Relaxed point defects in Ga4SnO8 (C2/m)

Each is one defect in a periodic cell, named by the atoms that it adds and removes. Nearby atoms may have rearranged, and its site needn't be the most stable one. Unless it was free, the lattice is the bulk crystal's, which may come from another functional.

One interstitial Si atom (Ga20O40SiSn5, charge +2), loosely relaxed in r2SCAN:
66
Lattice="-5.3541 0 7.9573 -6.0663 7.7319 -0.0532 -6.0663 -7.7319 -0.0532" pbc="T T T"
O -7.433 -6.179 0.436
O -7.295 -3.065 0.543
O -7.298 6.174 0.543
O -7.162 0.011 0.586
O -7.162 3.097 0.586
O -11.38 0.068 1.718
O -5.081 1.555 1.728
O -5.311 -4.691 1.77
O -5.223 -1.602 1.751
O -5.23 4.711 1.753
Ga -8.332 -6.177 1.976
Ga -8.057 -3.037 2.225
Ga -7.97 0.002 2.247
Ga -7.97 3.106 2.248
Ga -8.056 6.145 2.225
O -9.069 -4.547 2.354
O -9.021 -1.481 2.417
O -3 -0.076 2.413
O -9.019 4.589 2.42
O -8.94 1.554 2.452
Ga -4.869 -3.123 2.847
Ga -10.936 -1.499 2.794
Ga -4.868 -0.052 2.814
Ga -10.792 1.554 2.754
Ga -4.868 3.162 2.815
O -6.783 -3.106 3.613
O -12.851 -1.516 3.563
O -6.678 0.065 3.586
O -6.679 3.042 3.588
O -7.454 -6.171 3.751
O -10.732 -3.068 4.184
O -4.665 -1.558 4.238
O -10.768 0.077 4.166
O -4.32 1.554 4.182
O -10.768 3.029 4.164
Si -8.876 -6.177 4.71
Ga -12.634 -3.076 4.915
Ga -6.565 -1.55 4.966
Ga -12.575 -0.05 4.957
Ga -6.58 1.553 5.013
Ga -12.577 3.154 4.951
O -8.486 -1.589 5.303
O -8.481 1.553 5.293
O -8.488 4.694 5.304
O -14.59 0.122 5.408
O -8.527 -4.746 5.465
Ga -9.402 -0.013 5.506
Ga -9.404 3.117 5.505
Ga -9.475 -3.128 5.554
Ga -9.473 6.237 5.553
O -12.33 -4.62 6.002
O -12.264 1.553 6.01
O -12.295 -1.548 6.059
O -6.263 -0.006 6.054
O -12.293 4.651 6.056
O -10.364 -6.18 7.203
O -10.212 -3.137 7.238
O -10.163 -0.02 7.184
O -10.165 3.125 7.184
O -10.211 6.244 7.237
Ga -14.545 1.566 7.655
Sn -11.514 -4.645 7.847
Sn -11.374 -1.557 7.864
Sn -5.447 0.018 7.9
Sn -11.299 1.551 7.853
Sn -11.376 4.668 7.862

One interstitial Si atom (Ga20O40SiSn5, charge +4), loosely relaxed in r2SCAN:
66
Lattice="-5.3541 0 7.9573 -6.0663 7.7319 -0.0532 -6.0663 -7.7319 -0.0532" pbc="T T T"
O -7.2 -6.177 0.413
O -7.275 -3.127 0.51
O -7.478 0.169 0.452
O -7.48 2.94 0.452
O -7.273 6.234 0.51
O -5.401 -1.502 1.742
O -5.397 4.612 1.742
O -5.303 -4.661 1.836
O -11.37 0.039 1.783
O -5.218 1.554 1.786
Ga -8.201 -6.179 1.916
Ga -8.058 -3.071 2.18
Ga -8.058 6.179 2.18
O -9.065 -4.603 2.309
Ga -8.014 -0.018 2.288
O -8.982 1.554 2.318
Ga -8.016 3.126 2.287
O -9.052 -1.524 2.379
O -3.001 -0.023 2.358
O -9.053 4.633 2.379
Ga -4.903 -3.065 2.833
Ga -10.969 -1.558 2.781
Ga -4.867 -0.034 2.843
Ga -10.796 1.554 2.787
Ga -4.867 3.142 2.843
O -12.871 -1.524 3.548
O -6.804 -3.098 3.602
O -6.719 0.066 3.624
O -6.72 3.044 3.623
O -7.437 -6.179 3.766
O -10.72 -3.062 4.153
O -4.654 -1.563 4.206
O -10.812 0.126 4.233
O -4.34 1.554 4.162
O -10.812 2.981 4.232
Si -8.898 -6.178 4.681
Ga -12.629 -3.118 4.924
Ga -12.626 -0.075 4.9
Ga -12.625 3.183 4.901
Ga -6.561 -1.506 4.978
Ga -6.564 1.554 5.051
O -8.474 -1.541 5.309
O -8.474 4.648 5.308
O -14.624 0.137 5.432
O -8.462 1.554 5.379
O -8.556 -4.76 5.484
Ga -9.459 -3.089 5.54
Ga -9.424 0.001 5.524
Ga -9.425 3.106 5.523
Ga -9.46 6.196 5.54
O -12.114 -4.66 6.009
O -12.359 -1.551 6.035
O -12.356 4.658 6.035
O -6.048 0.035 6.063
O -12.537 1.553 6.185
O -10.157 -3.041 7.242
O -10.247 -0.031 7.194
O -10.245 3.138 7.193
O -10.159 6.149 7.242
O -15.899 1.554 7.466
Ga -14.055 1.552 7.474
Sn -11.488 -1.564 7.83
Sn -17.364 -0.003 7.812
Sn -11.488 4.668 7.832
Sn -11.297 -4.619 7.865
Sn -11.233 1.556 7.895

One interstitial Si atom (Ga20O40SiSn5), loosely relaxed in r2SCAN:
66
Lattice="-5.3541 0 7.9573 -6.0663 7.7319 -0.0532 -6.0663 -7.7319 -0.0532" pbc="T T T"
Sn -6.08 1.637 -0.023
Sn -6.081 7.646 -0.021
Si -4.471 4.64 0.226
O -7.202 -6.162 0.622
O -7.203 -0.017 0.622
O -6.957 -3.09 0.674
O -7.356 3.015 0.696
O -7.359 6.271 0.701
Ga -8.629 -3.092 1.387
O -4.976 -4.678 1.724
O -4.977 -1.505 1.725
O -11.227 -0.025 1.722
O -5.295 4.641 1.666
O -5.163 1.574 1.776
Ga -7.991 -6.095 2.3
Ga -7.989 -0.087 2.302
Ga -8.051 3.042 2.401
Ga -8.051 6.244 2.408
O -9.013 -4.588 2.484
O -9.011 -1.595 2.484
O -2.887 0.096 2.626
O -8.95 1.456 2.573
O -8.963 4.643 2.564
Ga -4.861 -3.092 2.832
Ga -10.852 1.527 2.84
Ga -10.917 -1.514 2.884
Ga -4.787 0.019 2.895
Ga -4.855 3.062 2.938
O -6.588 -3.091 3.631
O -12.775 -1.535 3.627
O -6.673 -0.016 3.63
O -12.74 1.566 3.574
O -6.712 3.088 3.678
O -10.747 -3.091 4.144
O -10.614 3.041 4.23
O -4.544 -1.493 4.284
O -10.683 -0.005 4.251
O -4.62 1.556 4.306
Ga -6.464 -1.616 4.914
Ga -12.537 3.167 4.857
Ga -12.565 -3.091 5.032
Ga -12.55 0.046 5.007
Ga -6.488 1.505 5.061
O -8.415 -1.532 5.348
O -8.415 -4.648 5.351
Ga -9.387 -3.09 5.385
O -14.449 0.003 5.41
O -8.384 1.548 5.465
O -8.394 4.641 5.485
Ga -9.369 -6.195 5.582
Ga -9.371 0.014 5.583
Ga -9.366 3.086 5.569
Ga -9.364 6.196 5.574
O -12.239 -4.67 6.104
O -12.238 -1.511 6.104
O -6.143 -0.078 6.134
O -12.21 1.628 6.079
O -12.245 4.641 6.109
O -10.258 -3.09 7.046
O -10.156 -6.286 7.253
O -10.157 0.104 7.254
O -10.138 3.244 7.305
O -10.142 6.036 7.305
Sn -13.629 4.644 7.647
Sn -11.283 -4.68 7.897
Sn -11.284 -1.5 7.898

One interstitial Si atom (Ga20O40SiSn5, charge +1, atomic moments summing to 0.6 μB), loosely relaxed in r2SCAN:
66
Lattice="-5.3541 0 7.9573 -6.0663 7.7319 -0.0532 -6.0663 -7.7319 -0.0532" pbc="T T T"
Sn -6.029 1.648 -0.033
Sn -6.033 7.635 -0.03
Si -4.315 4.642 0.196
O -7.232 -6.227 0.606
O -7.213 -3.089 0.598
O -7.229 0.05 0.605
O -7.276 3.069 0.686
O -7.284 6.216 0.683
O -5.123 -4.642 1.747
O -5.124 -1.536 1.746
O -11.2 -0.024 1.72
O -5.063 4.643 1.652
O -5.126 1.577 1.77
Ga -8.024 -6.182 2.272
Ga -8.014 -3.09 2.252
Ga -8.017 0.003 2.271
Ga -8.021 3.061 2.371
Ga -8.018 6.223 2.371
O -8.988 -4.633 2.463
O -8.988 -1.544 2.456
O -8.991 1.526 2.544
O -8.962 4.643 2.497
O -2.925 0.024 2.6
Ga -10.894 1.546 2.823
Ga -4.816 -3.089 2.855
Ga -10.885 -1.51 2.884
Ga -4.827 0.007 2.874
Ga -4.821 3.063 2.935
O -6.702 -3.09 3.572
O -12.75 -1.554 3.588
O -6.704 -0.004 3.622
O -12.774 1.557 3.569
O -6.684 3.104 3.641
O -10.708 -3.091 4.153
O -10.694 0.01 4.24
O -10.671 3.105 4.211
O -4.605 -1.554 4.263
O -4.626 1.54 4.293
Ga -12.566 3.119 4.898
Ga -12.575 -3.091 4.986
Ga -6.498 -1.57 4.952
Ga -12.566 0.04 4.989
Ga -6.496 1.51 5.044
O -8.439 -4.642 5.361
O -8.439 -1.543 5.351
O -14.473 0.003 5.37
O -8.404 1.543 5.423
O -8.408 4.64 5.389
Ga -9.441 -3.092 5.496
Ga -9.374 3.09 5.534
Ga -9.376 6.188 5.533
Ga -9.397 -6.197 5.593
Ga -9.396 0.01 5.589
O -12.243 4.64 6.039
O -12.257 -4.663 6.068
O -12.258 -1.518 6.067
O -6.127 -0.076 6.131
O -12.191 1.625 6.076
O -10.319 -3.091 7.133
O -10.188 -6.247 7.262
O -10.185 0.063 7.26
O -10.052 3.244 7.307
O -10.057 6.036 7.306
Sn -13.608 4.638 7.621
Sn -11.403 -4.674 7.899
Sn -11.402 -1.505 7.897

One interstitial Si atom (Ga20O40SiSn5, charge +3, atomic moments summing to 0.8 μB), loosely relaxed in r2SCAN:
66
Lattice="-5.3541 0 7.9573 -6.0663 7.7319 -0.0532 -6.0663 -7.7319 -0.0532" pbc="T T T"
O -7.266 -6.177 0.416
O -7.284 -3.117 0.514
O -7.41 0.137 0.468
O -7.414 2.971 0.469
O -7.283 6.225 0.515
O -5.358 -1.525 1.746
O -5.358 4.636 1.747
O -5.318 -4.667 1.834
O -11.385 0.046 1.782
O -5.18 1.555 1.78
Ga -8.23 -6.177 1.934
Ga -8.058 -3.065 2.187
Ga -8.058 6.174 2.189
O -9.071 -4.589 2.325
Ga -8.004 -0.015 2.276
O -8.983 1.554 2.295
Ga -8.006 3.126 2.275
O -9.049 -1.515 2.387
O -3.004 -0.034 2.382
O -9.052 4.626 2.387
Ga -4.901 -3.077 2.84
Ga -10.966 -1.545 2.788
Ga -4.868 -0.041 2.841
Ga -10.797 1.555 2.782
Ga -4.868 3.151 2.841
O -6.802 -3.097 3.604
O -12.869 -1.525 3.552
O -6.711 0.067 3.61
O -6.712 3.044 3.61
O -7.447 -6.175 3.773
O -10.725 -3.061 4.163
O -4.659 -1.565 4.215
O -10.801 0.118 4.225
O -4.347 1.553 4.179
O -10.802 2.987 4.222
Si -8.904 -6.178 4.698
Ga -12.63 -3.108 4.922
Ga -12.62 -0.067 4.911
Ga -12.62 3.173 4.909
Ga -6.562 -1.518 4.975
Ga -6.556 1.554 5.036
O -8.472 -1.549 5.304
O -8.459 1.553 5.34
O -8.473 4.655 5.303
O -14.623 0.124 5.416
O -8.556 -4.748 5.468
Ga -9.464 -3.09 5.546
Ga -9.413 -0.001 5.52
Ga -9.415 3.106 5.517
Ga -9.464 6.197 5.545
O -12.159 -4.652 6.003
O -12.346 -1.549 6.037
O -12.344 4.653 6.035
O -6.092 0.026 6.057
O -12.505 1.551 6.172
O -10.167 -3.054 7.244
O -10.211 -0.034 7.196
O -10.21 3.142 7.194
O -10.17 6.161 7.243
O -9.939 -6.178 7.465
Ga -14.099 1.554 7.515
Sn -11.473 -1.562 7.84
Sn -17.404 0.005 7.808
Sn -11.473 4.665 7.84
Sn -11.337 -4.628 7.861
Sn -11.217 1.556 7.884
